Relaxed crystal structures

Sr2CeOsO6 (P21/c), relaxed in r2SCAN:
{"group": "P2_1/n", "cell": {"a": 5.833, "b": 5.871, "c": 8.291, "beta": 90.85}, "sites": [["Sr", "4e", 0.9915, 0.0414, 0.2532], ["Ce", "2c", 0, 0.5, 0], ["Os", "2b", 0.5, 0, 0], ["O", "4e", 0.0765, 0.4837, 0.2642], ["O", "4e", 0.6946, 0.2791, 0.0401], ["O", "4e", 0.2277, 0.1921, 0.9609]]}

Sr2CeRuO6 (P21/c), relaxed in r2SCAN:
{"group": "P2_1/n", "cell": {"a": 5.805, "b": 5.86, "c": 8.272, "beta": 90.73}, "sites": [["Sr", "4e", 0.9923, 0.0398, 0.2526], ["Ce", "2c", 0, 0.5, 0], ["Ru", "2b", 0.5, 0, 0], ["O", "4e", 0.0747, 0.4833, 0.2622], ["O", "4e", 0.6968, 0.2803, 0.0392], ["O", "4e", 0.2293, 0.1916, 0.9616]]}

Ra2CeOsO6 (P63/mmc), relaxed in r2SCAN:
{"group": "P6_3/mmc", "cell": {"a": 6.098, "c": 19.942}, "sites": [["Ra", "2a", 0, 0, 0], ["Ra", "4f", "1/3", "2/3", 0.1395], ["Ra", "2d", "2/3", "1/3", 0.25], ["Ce", "4f", "2/3", "1/3", 0.0659], ["Os", "4e", 0, 0, 0.1877], ["O", "6g", 0.5, 0, 0], ["O", "12k", 0.8452, 0.6904, 0.1307], ["O", "6h", 0.1549, 0.3098, 0.25]]}

Ra2CeOsO6 (R-3m), relaxed in r2SCAN:
{"group": "R-3m", "cell": {"a": 6.12, "c": 45.386}, "sites": [["Ra", "6c", 0, 0, 0.3106], ["Ra", "6c", 0, 0, 0.4093], ["Ra", "6c", 0, 0, 0.1374], ["Ce", "6c", 0, 0, 0.2249], ["Ce", "3b", 0, 0, 0.5], ["Os", "3a", 0, 0, 0], ["Os", "6c", 0, 0, 0.0564], ["O", "18h", 0.1509, 0.8491, 0.0287], ["O", "18h", 0.8452, 0.1548, 0.0807], ["O", "18h", 0.5021, 0.4979, 0.1377]]}
